Relaxed surfaces of TaMgLaSrO6 (P21)

Miller indices refer to the conventional cell with roughly a = 5.6 Å, b = 5.7 Å, c = 8.0 Å, beta = 90.0°. A slab's termination, or an adsorbate's site, needn't be the most stable one. Unless it was free, the lattice is the bulk crystal's, which may come from another functional.

A (11-2) slab (8 La, 8 Mg, 48 O, 8 Sr and 8 Ta atoms), relaxed in r2SCAN with the first 32 atoms held:
80
Lattice="7.976 0 0 0.0273 11.2895 0 0 0 27.1629" pbc="T T F"
O 2.965 3.603 11.731
La 2.91 6.244 12.067
La 6.871 6.259 12.09
Ta 1.044 9.183 12.127
Sr 3.136 0.747 12.209
Ta 1.008 3.494 12.204
Mg 5.006 3.508 12.164
Mg 5.014 9.163 12.161
O 2.978 9.526 12.213
Sr 7.064 0.78 12.261
O 7.065 8.726 12.265
O 7.053 3.553 12.501
O 1.227 1.924 13.32
O 4.778 5.228 13.345
O 1.405 7.61 13.384
O 5.292 10.755 13.463
O 1.318 4.731 13.7
O 4.701 2.211 13.762
O 0.795 10.276 13.803
O 4.79 7.983 13.867
O 6.968 6.421 14.553
Ta 5.02 0.712 14.949
La 2.898 9.077 14.911
La 6.913 9.062 14.888
Mg 1.014 0.692 14.982
O 6.954 1.055 15.034
Sr 7.139 3.566 15.031
Mg 1.033 6.326 14.985
Ta 5.011 6.312 15.025
O 3.065 0.255 15.086
Sr 3.091 3.598 15.083
O 3.08 6.371 15.322
O 4.994 5.061 7.988
O 4.932 2.332 8.291
O 4.922 8.152 8.326
O 1.019 4.497 8.358
O 6.941 0.485 8.97
La 6.921 3.822 9.036
La 3.073 3.79 9.106
Ta 5.022 6.498 9.194
O 3.038 0.554 9.342
Ta 5.068 0.845 9.428
Mg 1.011 6.23 9.433
O 7.003 6.571 9.368
Sr 6.938 9.148 9.503
Mg 0.944 0.776 9.574
O 3.043 6.166 9.551
Sr 3.191 9.237 9.594
O 0.712 2.445 10.494
O 1.198 8.03 10.515
O 5.13 10.395 10.462
O 5.37 4.812 10.581
O 0.783 10.699 10.929
O 5.202 1.842 10.97
O 4.847 7.482 11.022
O 0.809 5.217 11.125
O 5.205 4.726 16.149
O 0.823 8.011 16.091
O 5.337 10.33 16.056
O 1.217 2.378 16.172
O 5.231 7.43 16.64
O 0.793 10.722 16.611
O 4.79 1.776 16.655
O 0.917 5.082 16.671
O 3.001 9.083 17.432
Mg 5.045 3.423 17.602
Ta 1.076 3.34 17.741
Sr 2.92 6.356 17.7
Sr 7.166 6.353 17.731
Mg 5.034 9.24 17.669
La 2.915 0.339 17.924
Ta 0.982 9.016 17.938
La 7.002 0.347 17.979
O 7.066 3.55 17.986
O 3.003 3.827 17.986
O 7.011 9.072 17.959
O 4.973 10.974 18.731
O 1.111 1.84 18.834
O 1.098 7.346 18.822
O 1.228 10.394 19.159

A (111) slab (6 La, 6 Mg, 36 O, 6 Sr and 6 Ta atoms), relaxed in r2SCAN with the first 23 atoms held:
60
Lattice="7.976 0 0 3.9702 8.926 0 0 0 26.9064" pbc="T T F"
O 7.05 1.939 11.391
O 5.26 6.875 11.388
O 5.375 4.171 11.95
Sr 11.106 8.47 12.206
Sr 7.059 8.431 12.253
O 8.76 3.831 12.457
O 3.059 5.586 12.653
O 1.316 1.176 12.888
Mg 8.985 5.823 13.034
Ta 5.015 5.861 13.042
O 4.776 1.67 13.247
O 6.949 5.889 13.395
O 9.198 7.791 13.674
La 2.907 3.205 13.804
La 6.868 3.188 13.826
O 4.695 7.463 14.087
O 4.765 4.619 14.611
Ta 5.008 0.421 14.809
Mg 1.03 0.463 14.809
O 6.966 0.904 14.762
O 3.077 0.158 14.959
O 9.263 5.094 14.957
O 1.403 2.39 15.518
O 5.047 0.053 7.965
Sr 6.99 1.346 8.809
Sr 3.337 1.64 8.797
O 4.671 5.661 9.041
O 7.044 7.342 9.123
O 5.314 2.891 9.351
Mg 5.008 7.562 9.544
Ta 8.872 7.85 9.479
O 8.76 3.395 9.585
O 10.862 7.746 9.643
O 1.232 0.667 9.99
La 6.62 4.889 9.99
La 2.939 5.056 10.297
O 4.664 0.345 10.649
O 8.862 6.323 10.818
Ta 8.978 2.258 11.219
O 2.971 2.681 11.16
Mg 5.025 2.299 11.286
Sr 2.972 6.565 15.745
Sr 7.265 6.582 15.765
O 4.845 2.094 15.996
O 7.045 3.845 16.333
O 9.299 8.286 16.418
Mg 4.994 4.095 16.478
Ta 9.067 4.061 16.798
O 4.825 8.796 16.787
O 3.044 3.998 16.945
O 5.116 6.004 17.187
La 6.864 1.442 17.41
La 3.022 1.471 17.474
O 8.871 5.802 17.596
O 8.87 2.68 18.126
Ta 4.979 7.564 18.157
Mg 9.072 7.806 18.384
O 5.011 0.949 18.576
O 6.708 8.052 18.69
O 11.223 7.839 18.812

A (112) slab (8 La, 8 Mg, 48 O, 8 Sr and 8 Ta atoms), relaxed in r2SCAN with the first 32 atoms held:
80
Lattice="7.976 0 0 -0.0328 11.2855 0 0 0 26.6829" pbc="T T F"
O 7.032 4.853 11.511
La 6.88 2.231 11.85
La 2.865 2.207 11.865
Mg 4.982 4.958 11.947
Ta 0.972 10.558 11.923
Mg 4.97 10.597 11.937
Ta 1.012 4.992 11.967
Sr 3.056 7.679 12.031
Sr 7.103 7.731 11.999
O 7.017 10.261 11.982
O 2.93 11.03 12.031
O 2.946 4.907 12.31
O 0.762 3.317 13.063
O 5.375 0.916 13.218
O 5.195 6.622 13.177
O 1.283 9.063 13.162
O 5.26 3.658 13.541
O 0.692 6.18 13.465
O 0.784 0.433 13.592
O 4.743 9.419 13.659
O 3.059 2.036 14.333
Ta 4.975 7.74 14.745
La 2.875 10.699 14.672
La 6.835 10.675 14.688
Mg 1.009 2.14 14.769
Ta 5.015 2.174 14.789
Sr 3.13 4.913 14.821
O 3.044 7.443 14.805
Mg 0.997 7.78 14.759
Sr 7.059 4.861 14.853
O 6.933 8.213 14.853
O 6.949 2.089 15.133
O 0.935 0.304 8.101
O 4.925 3.948 8.093
O 0.914 5.843 8.134
O 5.015 9.48 8.087
O 3.053 7.645 8.852
Sr 2.886 10.706 8.882
La 2.875 5.132 8.979
Sr 7.082 10.569 9.047
Mg 0.972 1.932 9.118
O 3.085 2.02 9.059
La 7 5.083 9.076
Ta 4.964 2.383 9.192
O 6.96 2.537 9.231
Mg 1.015 7.646 9.171
O 6.896 7.698 9.217
Ta 4.932 8.032 9.234
O 5.228 0.645 10.13
O 4.848 6.115 10.08
O 1.352 3.778 10.328
O 1.151 9.441 10.319
O 4.775 3.29 10.815
O 1.19 6.529 10.8
O 4.786 8.933 10.83
O 0.826 1.019 10.939
O 4.793 0.437 15.759
O 1.167 3.822 15.866
O 5.236 6.186 15.879
O 1.222 9.449 15.851
O 4.722 3.337 16.321
O 4.8 8.892 16.445
O 1.198 0.85 16.559
O 0.85 6.613 16.613
O 7.023 10.471 17.324
Ta 1.034 4.716 17.485
La 6.842 7.729 17.541
Ta 1.026 10.362 17.454
O 7.047 4.851 17.61
Mg 5.001 5.126 17.553
O 2.926 5.231 17.629
La 3.04 7.703 17.63
Mg 4.958 10.784 17.559
Sr 6.991 2.084 17.732
O 2.919 10.483 17.82
Sr 3.137 1.962 17.876
O 4.997 6.926 18.533
O 0.888 8.786 18.537
O 5.131 1.122 18.594
O 1.128 3.282 18.647

A (120) slab (10 La, 10 Mg, 60 O, 10 Sr and 10 Ta atoms), relaxed in r2SCAN with the first 38 atoms held:
100
Lattice="7.987 0 0 0.0055 12.5969 0 0 0 28.958" pbc="T T F"
O 5.782 3.168 12.083
O 2.225 3.271 12.077
O 4.05 0.948 12.221
La 0.008 7.601 12.283
Mg 2.004 1.247 12.444
Ta 5.95 1.256 12.455
Sr 3.991 7.515 12.592
O 7.95 1.58 12.727
O 6.365 11.915 12.83
O 1.626 11.825 12.87
O 1.633 5.867 12.956
O 6.372 5.889 13.052
La 7.988 3.853 13.563
O 0.045 9.629 13.606
Ta 2.046 10.041 13.703
Mg 5.992 10.055 13.703
Sr 4.004 3.657 13.817
O 3.945 10.413 13.81
O 5.768 1.574 14.387
O 2.21 1.631 14.473
O 5.785 8.199 14.608
O 2.228 8.303 14.603
O 4.053 5.979 14.746
La 0.005 0.035 14.808
Mg 2.006 6.279 14.969
Ta 5.952 6.287 14.98
Sr 3.994 12.546 15.117
O 7.953 6.611 15.252
O 1.623 4.259 15.395
O 6.362 4.349 15.355
O 1.636 10.898 15.481
O 6.375 10.92 15.577
O 0.042 2.064 16.131
La 0.003 8.884 16.088
Ta 2.043 2.475 16.228
Mg 5.989 2.489 16.228
O 3.942 2.847 16.335
Sr 4.007 8.688 16.342
O 1.517 1.827 7.956
O 7.916 12.388 8.625
O 3.881 0.28 8.738
Ta 1.898 0.203 8.752
Mg 5.88 12.459 8.846
Sr 4.23 5.955 8.973
O 5.877 3.973 9.296
O 2.29 4.295 9.399
La 7.878 2.831 9.544
O 4.085 8.454 9.478
O 2 10.88 9.545
O 5.816 10.708 9.661
Mg 2.019 8.856 9.963
Sr 3.986 2.536 10.065
Ta 5.875 8.815 10.097
O 7.866 9.028 10.238
O 6.168 6.912 10.338
O 1.665 0.87 10.48
O 6.284 0.952 10.49
O 1.808 6.901 10.496
La 7.982 11.402 10.897
Mg 6.039 4.981 11.139
Ta 2.027 5.059 11.119
O 0.062 4.589 11.159
Sr 3.861 11.311 11.166
O 3.985 5.317 11.346
O 5.635 9.152 11.908
O 2.244 9.254 11.946
O 5.787 6.58 16.947
O 2.222 6.618 17.04
O 2.228 0.765 17.194
La 0.047 5.153 17.232
O 5.819 0.662 17.256
O 4.044 11.036 17.347
Mg 2.009 11.335 17.526
Ta 5.954 11.279 17.504
Sr 4.038 4.999 17.594
O 7.955 11.632 17.721
O 6.351 9.363 17.825
O 1.643 9.289 17.914
O 1.586 3.283 18.097
O 6.353 3.47 18.058
La 7.938 1.235 18.513
O 0.04 7.142 18.582
Ta 2.091 7.53 18.79
Mg 5.96 7.558 18.776
O 3.961 7.928 18.8
Sr 4.047 0.94 19.04
O 5.825 11.492 19.459
O 2.102 11.675 19.643
O 5.913 5.649 19.803
O 2.069 5.847 19.756
La 0.074 10.124 19.771
O 4.057 3.449 19.91
Ta 6.036 3.672 19.886
Mg 1.998 3.958 19.897
Sr 3.913 10.038 20.026
O 6.322 1.817 20.188
O 7.931 4.048 20.504
O 1.612 8.44 20.498
O 6.602 8.433 20.599
La 7.845 6.576 20.891

A (11-1) slab (6 La, 6 Mg, 36 O, 6 Sr and 6 Ta atoms), relaxed in r2SCAN with the first 22 atoms held:
60
Lattice="7.976 0 0 -3.9757 8.9285 0 0 0 26.2827" pbc="T T F"
Sr -0.84 7.619 11.328
Sr 3.088 7.633 11.387
O 0.787 3.249 11.62
O 2.965 1.55 11.777
O 1.289 6.006 12.112
Ta 1.008 1.298 12.19
Mg 5.006 1.324 12.157
O 4.768 5.445 12.283
O 7.053 1.26 12.491
O -2.749 8.384 12.753
La 2.91 3.95 12.929
La -1.105 3.957 12.956
O 0.725 8.517 13.264
O 4.778 2.582 13.821
O -0.911 6.243 13.902
Mg -2.962 6.69 13.941
Ta 1.044 6.719 13.915
O 1.318 1.998 14.001
O 2.978 7.018 14.105
O 1.405 4.83 14.61
Sr 7.139 0.473 14.895
Sr 3.091 0.487 14.955
Sr -0.709 5.679 8.038
O 4.651 1.469 8.236
O 2.94 8.81 8.315
O -0.986 8.248 8.471
O 5.439 4.243 8.591
O 0.721 3.582 8.707
Ta 1.056 8.571 8.739
Mg -3.065 8.389 8.787
O 1.147 6.665 9.126
La 6.871 2.329 9.344
La 2.774 2.361 9.401
O 4.797 6.789 9.807
O 0.861 0.861 10.171
Ta 5 4.954 10.318
O 3.068 4.461 10.379
Mg 1.049 4.931 10.361
O 5.147 0.1 10.529
O -0.999 5.233 10.568
O 5.377 3.045 11.038
O 4.82 5.026 15.174
O -1.008 3.349 15.442
O -2.703 7.891 15.588
Mg 1.017 3.102 15.737
O 3.03 2.921 15.836
Ta 4.984 3.073 15.809
O 0.777 7.183 15.911
O 5.21 1.193 16.222
La -0.912 5.531 16.619
La 2.996 5.685 16.569
O 0.866 1.348 16.953
Mg 1.084 8.551 17.305
O 1.179 4.484 17.389
Ta -2.885 8.357 17.365
O 3.106 8.08 17.48
O 4.789 3.748 17.568
O -0.954 8.865 17.785
O -2.554 6.581 17.96
Sr 2.691 2.453 18.159

A (001) slab (4 La, 4 Mg, 24 O, 4 Sr and 4 Ta atoms), relaxed in r2SCAN with the first 18 atoms held:
40
Lattice="5.6293 0 0 0 5.6505 0 0 0 29.8971" pbc="T T F"
O 4.653 0.092 11.829
La 4.207 2.644 11.871
O 0.984 2.917 11.907
La 1.431 5.469 11.865
O 2.617 1.274 13.487
O 2.96 4.024 13.497
Ta 1.396 2.819 13.908
Mg 4.23 5.638 13.87
O 5.484 1.629 14.076
O 0.246 4.403 14.09
O 1.777 2.748 15.807
Sr 1.371 0.134 15.869
Sr 4.27 2.959 15.855
O 3.864 5.573 15.916
O 5.395 1.578 17.633
O 0.157 4.454 17.647
Ta 4.245 5.644 17.816
Mg 1.411 2.813 17.854
O 1.716 2.664 7.779
O 3.942 5.579 7.906
Sr 1.46 0.274 7.979
Sr 4.066 2.95 7.971
O 5.308 1.664 9.685
O 0.245 4.564 9.693
Ta 4.27 0.005 9.819
Mg 1.379 2.849 9.782
O 2.634 1.147 10.188
O 3.094 4.055 10.182
O 2.686 1.209 18.256
O 3.008 4.105 18.26
O 4.662 0.064 19.806
La 4.144 2.689 19.909
O 1.007 2.8 19.866
La 1.442 5.546 19.94
O 2.772 1.386 21.481
O 2.824 4.113 21.464
Ta 1.305 2.771 21.721
Mg 4.269 5.591 21.781
O 0.043 1.412 22.006
O 0.105 4.204 21.977

A (012) slab (8 La, 8 Mg, 48 O, 8 Sr and 8 Ta atoms), relaxed in r2SCAN with the first 29 atoms held:
80
Lattice="5.6293 0 0 -0.0039 13.8385 0 0 0 28.419" pbc="T T F"
Sr 1.367 7.029 11.802
O 2.956 11.575 12.11
O 0.153 4.916 12.487
O 3.02 4.287 12.763
O 0.242 11.542 12.814
La 4.207 2.162 13.248
Ta 4.241 5.791 13.311
O 1.774 9.2 13.261
Mg 4.226 12.678 13.347
O 0.984 2.365 13.435
Sr 4.266 9.344 13.421
O 2.617 0.111 13.777
O 5.391 7.19 14.077
O 2.677 6.538 14.342
O 5.484 0.061 14.462
La 1.431 4.473 14.874
Ta 1.396 1.129 15.012
O 4.653 4.717 15.002
Mg 1.407 8.071 14.97
O 3.86 11.444 14.981
Sr 1.367 11.643 15.063
O 2.96 2.351 15.372
O 0.153 9.531 15.748
O 3.02 8.902 16.024
O 0.246 2.318 16.075
La 4.207 6.777 16.509
O 1.774 13.814 16.522
Mg 4.23 3.454 16.608
Ta 4.241 10.405 16.573
O 1.092 4.605 7.338
O 2.392 11.274 7.91
La 1.42 9.399 8.37
Sr 1.422 2.455 8.533
O 2.744 7.123 8.566
O 4.836 9.56 8.607
O 3.843 2.523 8.699
Ta 1.428 5.806 8.654
Mg 1.449 12.737 8.663
O 0.105 0.286 8.983
O 5.574 6.663 9.367
O 2.907 13.667 9.55
La 4.095 11.337 9.849
Mg 4.214 8.101 9.939
Ta 4.282 1.181 9.951
O 1.833 4.644 10.056
O 0.882 11.6 10.188
Sr 4.296 4.54 10.286
O 2.623 9.363 10.481
O 5.607 2.485 10.745
O 2.819 1.991 11.182
O 5.555 9.16 11.23
O 4.704 0.131 11.704
O 3.835 6.771 11.663
La 1.435 13.776 11.671
Mg 1.453 3.423 11.761
Ta 1.368 10.365 11.774
Sr 4.242 0.005 16.559
O 0.943 6.866 16.712
O 2.546 4.648 17.006
O 5.389 11.839 17.279
O 2.741 11.203 17.667
O 5.401 4.599 17.809
O 3.852 2.124 18.207
Sr 1.394 2.465 18.184
O 4.718 9.244 18.194
Ta 1.336 5.72 18.36
Mg 1.351 12.572 18.443
La 1.491 9.228 18.451
O 2.957 6.823 18.69
O 0.251 0.36 19.122
O 0.161 6.815 19.473
O 1.802 4.385 19.647
Mg 4.222 7.963 19.609
O 3.032 13.483 19.627
Ta 4.264 1.061 19.685
O 0.776 11.069 19.708
La 4.19 11.199 19.839
Sr 4.191 4.562 19.961
O 3.131 9.337 20.336
O 4.386 2.315 20.994

A (011) slab (6 La, 6 Mg, 36 O, 6 Sr and 6 Ta atoms), relaxed in r2SCAN with the first 22 atoms held:
60
Lattice="5.6293 0 0 -0.0039 9.7837 0 0 0 29.4731" pbc="T T F"
Mg 4.226 1.622 12.433
Mg 1.403 6.522 12.427
O 2.613 2.678 13.262
La 4.203 4.788 13.447
O 0.149 7.638 13.648
O 3.856 9.698 13.562
Sr 1.367 0.075 13.707
O 0.98 4.917 13.691
O 3.016 6.953 13.699
O 5.48 2.402 13.892
Ta 4.237 8.188 14.717
Ta 1.392 3.226 14.766
O 2.956 4.258 15.512
O 1.774 1.635 15.805
La 1.427 6.425 15.75
O 2.673 8.549 15.938
O 5.387 9.252 15.904
Sr 4.266 1.718 16.005
O 4.65 6.612 15.952
O 0.242 3.992 16.164
Mg 1.407 0.002 17.04
Mg 4.226 4.886 17.046
Mg 4.217 8.154 8.269
O 2.995 9.483 8.698
O 3.8 6.443 8.869
O 0.272 8.618 8.905
O 0.926 1.594 9.117
O 0.146 4.349 9.105
La 4.285 1.746 9.158
O 3.025 3.664 9.191
Sr 1.391 6.409 9.285
Ta 4.246 4.918 10.023
Ta 1.468 9.745 10.017
O 2.856 1.045 10.987
La 1.449 3.193 11.085
O 1.82 8.149 11.132
O 0.079 0.546 11.346
O 4.645 3.299 11.296
O 2.665 5.317 11.304
O 5.377 5.996 11.278
Sr 4.287 8.219 11.504
O 2.61 5.877 17.824
La 4.189 8.081 18.1
O 3.871 3.113 18.172
Sr 1.424 3.303 18.156
O 0.98 8.132 18.235
O 3.032 0.418 18.331
O 0.179 1.154 18.345
O 5.493 5.599 18.475
Ta 1.389 6.444 19.379
Ta 4.225 1.649 19.492
O 2.933 7.474 20.019
La 1.376 9.506 20.232
O 1.858 4.819 20.417
O 4.779 0.13 20.515
O 2.486 1.859 20.548
Sr 4.257 5.299 20.53
O 5.147 2.967 20.673
O 0.282 7.179 20.708
Mg 1.316 3.176 21.15

A (123) slab (12 La, 12 Mg, 72 O, 12 Sr and 12 Ta atoms), relaxed in r2SCAN with the first 50 atoms held:
120
Lattice="11.2856 0 0 -2.7827 12.2857 0 0 0 27.3448" pbc="T T F"
O 6.472 0.583 11.485
O 0.948 1.097 11.485
O 4.921 7.072 11.589
O 4.856 2.912 11.749
Mg -0.679 5 11.694
Mg 4.967 5.007 11.703
O 3.338 9.375 11.818
La 2.234 3.145 12.043
O 9.083 8.875 12.038
Sr 7.733 2.947 12.243
O 10.263 3.019 12.209
O 6.201 9.527 12.196
O 0.454 9.483 12.337
Ta 4.989 1.113 12.643
Ta 10.555 1.125 12.594
O 6.63 5.078 12.95
O 0.923 4.927 13.028
La -0.584 11.579 12.968
O 8.239 11.529 13.15
Sr 4.887 11.416 13.176
O 3.666 5.107 13.317
O 9.428 5.62 13.317
O 2.115 11.595 13.421
Mg 2.161 9.53 13.535
Mg 7.8 9.523 13.527
O 2.05 7.435 13.582
O 3.315 1.612 13.65
O 9.059 1.112 13.871
La -0.572 7.668 13.875
O 6.178 1.764 14.028
O 7.457 7.542 14.041
Sr 4.927 7.47 14.075
O 0.43 1.721 14.169
Ta 7.749 5.648 14.427
Ta 2.183 5.636 14.475
La -0.607 3.816 14.8
O 3.824 9.601 14.782
O -1.883 9.45 14.86
Sr 4.864 3.654 15.009
O 8.216 3.767 14.982
O 0.86 9.63 15.15
O 6.622 10.143 15.149
O 2.092 3.833 15.253
Mg 2.137 1.768 15.368
Mg 7.777 1.76 15.359
O -0.756 11.958 15.414
O 0.509 6.135 15.483
O 6.253 5.635 15.703
La 7.908 12.191 15.707
O 3.372 6.287 15.86
O 1.57 5.422 7.799
O 7.214 5.479 7.758
O 4.073 4.045 8.093
O 9.604 3.969 8.06
Sr -0.572 6.175 8.627
La 5.206 6.268 8.651
O 5.815 0.263 8.836
Ta 2.34 4.207 8.899
Ta 7.997 4.299 8.968
O 2.167 2.236 9.151
La 5.131 2.275 9.393
O 7.666 2.424 9.445
O 3.749 8.052 9.433
O -1.821 8.171 9.366
Sr 10.654 2.431 9.567
O 6.478 8.227 9.657
O 1 8.829 9.726
Mg 7.645 0.384 9.893
O 4.958 10.693 9.985
Mg 2.134 0.462 10.052
O 6.235 4.718 10.072
La 2.354 10.757 10.114
O 0.713 4.312 10.18
O -1.063 10.855 10.296
O 3.261 5 10.409
O 8.995 5.041 10.402
Sr 7.709 10.45 10.437
Ta -0.709 8.889 10.653
Ta 5.016 8.865 10.719
O 9.531 0.587 10.959
O 3.779 0.475 11.076
La 2.209 7.18 11.176
O -0.224 6.994 11.298
Sr 7.728 6.938 11.376
Sr 2.121 11.925 15.785
O 4.633 12.056 15.904
O 8.958 6.226 15.989
Ta -0.643 10.09 16.338
Ta 4.933 10.085 16.316
O 9.386 1.644 16.609
O 3.824 1.805 16.58
La 7.814 8.183 16.65
O 5.295 8.221 16.672
O 0.734 1.844 16.92
Sr 2.061 8.09 16.87
O 6.622 2.405 17.045
O -0.75 8.333 17.041
Mg -0.426 6.319 17.214
Mg 5.21 6.277 17.212
O -0.85 4.266 17.293
O -2.333 10.558 17.387
La 7.87 4.512 17.543
O 3.328 10.199 17.505
O 4.824 4.307 17.776
O 0.48 10.976 17.752
O 6.048 10.721 17.885
Ta 4.813 2.393 18.043
Sr 2.095 4.417 18.051
O 7.06 6.549 18.125
Ta 10.593 2.519 18.22
La 7.92 0.704 18.265
O 1.199 6.48 18.266
Mg 2.151 11.129 18.637
Sr 1.87 0.753 18.71
Mg 7.69 11.016 18.697
O 5.55 0.641 18.772
O 10.527 0.568 18.938
O 8.814 2.786 18.996
O 3.498 2.399 19.318
O 0.625 2.939 19.401

A (010) slab (4 La, 4 Mg, 24 O, 4 Sr and 4 Ta atoms), relaxed in r2SCAN with the first 16 atoms held:
40
Lattice="5.6293 0 0 -0.0039 7.987 0 0 0 26.6379" pbc="T T F"
La 1.427 0.003 11.712
O 3.856 3.939 11.816
Ta 4.237 2.039 11.886
Mg 4.223 5.986 11.881
O 4.65 0.039 11.985
Sr 1.363 3.986 12.027
O 2.673 1.629 13.092
O 2.609 6.368 13.167
O 5.387 2.222 13.471
O 5.476 5.779 13.522
La 4.199 7.984 14.537
O 1.77 4.048 14.641
Mg 1.403 2.001 14.706
Ta 1.388 5.948 14.712
O 0.976 7.948 14.81
Sr 4.262 4.001 14.852
O 5.342 5.97 8.038
O 5.109 1.964 8.065
La 4.345 0.134 8.832
O 1.713 4.055 8.867
Mg 1.226 2.058 9.068
Sr 4.18 3.946 9.097
Ta 1.239 5.902 9.147
O 1.232 7.924 9.098
O 2.99 6.237 10.103
O 3.031 1.701 10.289
O 0.274 5.771 10.72
O 0.203 2.16 10.759
O 3.115 1.744 15.838
O 3.021 6.328 15.803
O 0.233 5.789 16.306
O 0.202 2.189 16.477
Ta 4.077 1.972 17.428
Mg 4.025 6.017 17.52
La 1.402 7.889 17.501
O 4.102 3.922 17.599
O 4.604 0.086 17.708
Sr 1.423 4.046 17.803
O 2.523 1.841 18.507
O 2.283 6.18 18.476

A (110) slab (6 La, 6 Mg, 36 O, 6 Sr and 6 Ta atoms), relaxed in r2SCAN with the first 20 atoms held:
60
Lattice="7.976 0 0 -0.0028 7.987 0 0 0 26.0466" pbc="T T F"
O 5.227 4.052 11.808
O 1.405 0.043 11.882
O 7.065 1.623 11.879
O 6.966 6.362 11.87
Ta 1.044 2.043 12.104
Mg 5.014 2.005 12.114
Mg 1.03 5.989 12.109
Ta 5.008 5.951 12.127
O 0.725 3.943 12.324
O 2.978 2.226 12.407
O 3.077 5.783 12.38
O 4.787 7.952 12.488
La 2.898 0.002 14
La 6.913 0.007 13.973
O 0.795 1.633 14.063
O 5.319 5.77 14.06
O 5.292 2.212 14.16
Sr 3.163 4.005 14.179
Sr 7.091 3.991 14.239
O 0.803 6.372 14.16
O 1.025 4.027 7.913
O 5.097 0.063 8.118
O 3.064 1.889 8.059
O 2.947 6.125 8.074
Mg 1.023 2.034 8.155
Mg 4.993 5.988 8.168
Ta 4.973 2.02 8.275
O 4.985 3.95 8.343
Ta 1.045 5.854 8.256
O 6.949 1.996 8.401
O 7.054 5.995 8.374
O 0.955 7.926 8.441
La 2.957 0.004 9.77
La 6.948 7.959 9.83
Sr 3.106 3.994 10.035
Sr 7.065 3.965 10.006
O 4.776 1.784 10.133
O 1.212 5.709 10.113
O 1.251 2.217 10.198
O 4.769 6.314 10.217
O 5.375 0.049 15.896
O 3.101 1.641 15.939
O 1.234 4.065 15.974
O 2.969 6.363 15.962
Mg 1.038 1.966 16.1
Ta 5.054 2.072 16.068
Ta 1.015 6.026 16.11
Mg 5.006 5.977 16.083
O 4.733 3.956 16.337
O 6.986 2.197 16.413
O 7.052 5.79 16.448
O 0.758 7.956 16.478
La 2.922 0.119 17.901
La 6.653 7.876 17.873
Sr 7.501 3.87 18.031
Sr 2.996 4.02 18.015
O 4.861 1.623 18.085
O 1.285 5.836 18.137
O 4.827 6.57 18.223
O 1.412 2.161 18.264

A (010) slab (4 La, 4 Mg, 24 O, 4 Sr and 4 Ta atoms), relaxed in r2SCAN with the first 16 atoms held:
40
Lattice="5.6293 0 0 -0.0039 7.987 0 0 0 27.2442" pbc="T T F"
La 1.427 0.003 12.015
O 3.856 3.939 12.119
Ta 4.237 2.039 12.19
Mg 4.223 5.986 12.184
O 4.65 0.039 12.288
Sr 1.363 3.986 12.33
O 2.673 1.629 13.395
O 2.609 6.368 13.471
O 5.387 2.222 13.774
O 5.476 5.779 13.825
La 4.199 7.984 14.84
O 1.77 4.048 14.944
Mg 1.403 2.001 15.009
Ta 1.388 5.948 15.015
O 0.976 7.948 15.113
Sr 4.262 4.001 15.155
O 2.757 6.472 8.005
O 5.448 5.847 8.251
Ta 1.441 5.914 9.175
O 1.761 3.969 9.257
La 4.281 7.64 9.328
O 1.027 0.087 9.48
Mg 1.499 2.032 9.609
Sr 4.272 4.151 9.593
O 3.164 1.654 10.519
O 2.909 6.277 10.649
O 0.189 5.852 10.892
O 0.163 2.276 10.987
O 3.016 6.31 16.143
O 3.027 1.642 16.216
O 0.149 2.169 16.58
O 0.423 5.748 16.731
Mg 4.31 5.994 17.547
La 1.348 0.289 17.612
O 3.922 4.022 17.781
O 4.59 7.938 17.811
Ta 4.241 2.013 17.993
Sr 1.395 3.745 18.017
O 2.612 1.722 18.889
O 5.578 2.148 19.223

A (013) slab (10 La, 10 Mg, 60 O, 10 Sr and 10 Ta atoms), relaxed in r2SCAN with the first 39 atoms held:
100
Lattice="5.6293 0 0 -0.0039 18.7389 0 0 0 28.6949" pbc="T T F"
La 4.207 4.098 12.32
O 5.391 9.193 12.262
O 3.86 13.539 12.412
O 0.984 4.33 12.469
Sr 1.367 13.75 12.458
O 2.677 8.597 12.637
O 0.242 18.37 12.669
Mg 4.23 0.843 12.996
Mg 1.407 10.217 12.987
O 2.617 2.17 13.199
La 1.431 6.656 13.519
O 0.153 11.789 13.5
O 1.774 16.142 13.517
O 4.653 6.919 13.603
Sr 4.266 16.312 13.65
O 5.484 2.24 13.882
O 3.02 11.218 13.882
Ta 1.396 3.388 14.237
Ta 4.241 12.794 14.16
O 2.96 4.653 14.379
La 4.207 9.21 14.729
O 5.391 14.304 14.67
O 3.86 18.651 14.82
Sr 1.371 0.123 14.867
O 0.984 9.441 14.878
O 2.677 13.709 15.045
O 0.246 4.743 15.077
Mg 4.23 5.955 15.404
Mg 1.407 15.328 15.396
O 2.617 7.281 15.607
O 1.777 2.514 15.925
La 1.431 11.768 15.928
O 0.153 16.901 15.909
O 4.653 12.03 16.012
Sr 4.27 2.685 16.058
O 5.484 7.351 16.29
O 3.02 16.329 16.29
Ta 1.396 8.499 16.645
Ta 4.241 17.905 16.568
O 2.346 17.307 7.859
Mg 1.384 0.157 8.319
O 5.407 1.262 8.49
O 1.059 10.589 8.473
La 1.396 15.526 8.654
O 4.806 15.695 8.839
O 2.785 1.202 9.152
O 2.698 13.291 9.26
Ta 4.318 2.457 9.494
Ta 1.38 12.007 9.553
La 4.066 17.689 9.677
O 5.56 3.848 9.816
Sr 1.397 8.668 10.067
O 3.827 8.672 10.134
O 5.521 12.965 10.107
O 0.865 17.953 10.06
O 2.843 3.556 10.322
Mg 4.201 14.51 10.431
Mg 1.4 4.997 10.644
O 2.616 15.828 10.738
O 0.204 6.678 11.036
O 1.789 11.101 11.138
La 1.497 1.549 11.167
O 4.654 1.719 11.182
Sr 4.243 11.068 11.371
O 2.973 6.124 11.476
O 5.56 15.732 11.508
Ta 4.24 7.641 11.654
Ta 1.354 17.01 11.832
O 2.924 18.309 11.906
O 2.97 9.737 16.806
O 5.375 0.731 17.011
La 4.212 14.324 17.132
O 3.819 4.982 17.214
Sr 1.38 5.336 17.172
O 1.01 14.531 17.336
O 0.249 9.873 17.441
O 2.74 0.156 17.516
Mg 4.23 11.058 17.807
Mg 1.333 1.632 18.017
O 2.535 12.297 18.03
O 1.762 7.651 18.34
O 0.242 3.432 18.383
O 4.704 17.055 18.369
O 5.386 12.548 18.626
La 1.479 17.067 18.633
Sr 4.231 7.947 18.658
Ta 4.269 4.233 18.872
O 3.055 2.821 19.071
Ta 1.323 13.638 19.132
O 3.047 14.636 19.33
O 0.761 0.404 19.538
Sr 1.513 10.328 19.481
La 4.171 0.521 19.634
O 3.966 10.179 19.684
O 4.412 5.712 19.92
O 0.276 15.003 20.014
Mg 4.233 16.008 20.005
O 3.125 17.496 20.452
Sr 4.09 12.441 20.604
O 1.621 12.456 20.644
